Computed properties of Ba6GaBiSb (P-6)

This crystal was built from Ba6GaSb2 (P-62m; itself a constructed crystal) by replacing 50% of the Sb by Bi in an ordered pattern.

We optimised the atoms and lattice with plane-wave r2SCAN in VASP, keeping the symmetry. We then ran the hybrid HSE06 (VASP) on the result. For comparison we relaxed it with PBEsol (GPAW) and the machine-learned potential PET-MAD-S 1.6.

Computing times, on virtual CPUs of a shared Intel Xeon server
Method | k-points | One run
r2SCAN (VASP) | 4×4×6 | not given
r2SCAN (GPAW) | 4×4×6 | 3.1 min on 8 CPUs
PBEsol (GPAW) | 4×4×6 | 3 min on 2 CPUs
MS-PBEl (VASP) | 4×4×6 | not given
SCAN (VASP) | 4×4×6 | not given
HSE06 (VASP) | 4×4×6 | not given
PET-MAD-S 1.6 | n/a | under 1 s on 1 CPU
One run is the wall time to compute the 9-atom cell from scratch, at fixed geometry with those k-points, plus any analysis of its bands, orbitals and charges, which differs between methods. HSE06 (VASP) takes its exact exchange from every second k-point along each axis.

HSE06 tends to make a metal's bands too wide and its moments too large, so a GGA is often nearer to measurement. The density of states is a broadened average over interpolated bands, and can be 20% or more from the value at the Fermi level itself.

The crystal is hexagonal (P-6). Its primitive cell in POSCAR format:
Ba6GaBiSb
1.0
9.1899 0 0
-4.5949 7.9587 0
0 0 5.2804
Ga Bi Sb Ba
1 1 1 6
Direct
0 0 0
0.3333 0.6667 0.5
0.6667 0.3333 0.5
0.4235 0.0035 0
0.5801 0.5765 0
0.9965 0.4199 0
0.7522 0.003 0.5
0.2507 0.2478 0.5
0.997 0.7493 0.5

Formation energy (eV/atom): r2SCAN gives −0.791, PBEsol gives −0.654, PET-MAD-S 1.6 gives −0.855
Volume per atom (Å³): r2SCAN gives 42.91, PBEsol gives 40.85, PET-MAD-S 1.6 gives 42.80
Bulk modulus (GPa): PET-MAD-S 1.6 gives 23
Density of states within 0.4 eV of E_F (states/eV per atom): r2SCAN gives 0.97, HSE06 gives 0.82, PBEsol gives 1.01

It has no band gap in r2SCAN, and the states at the Fermi level are mainly Ba d. It has none in HSE06 either.

At 0 K, PET-MAD-S 1.6 finds no imaginary vibration in a supercell of 18 atoms.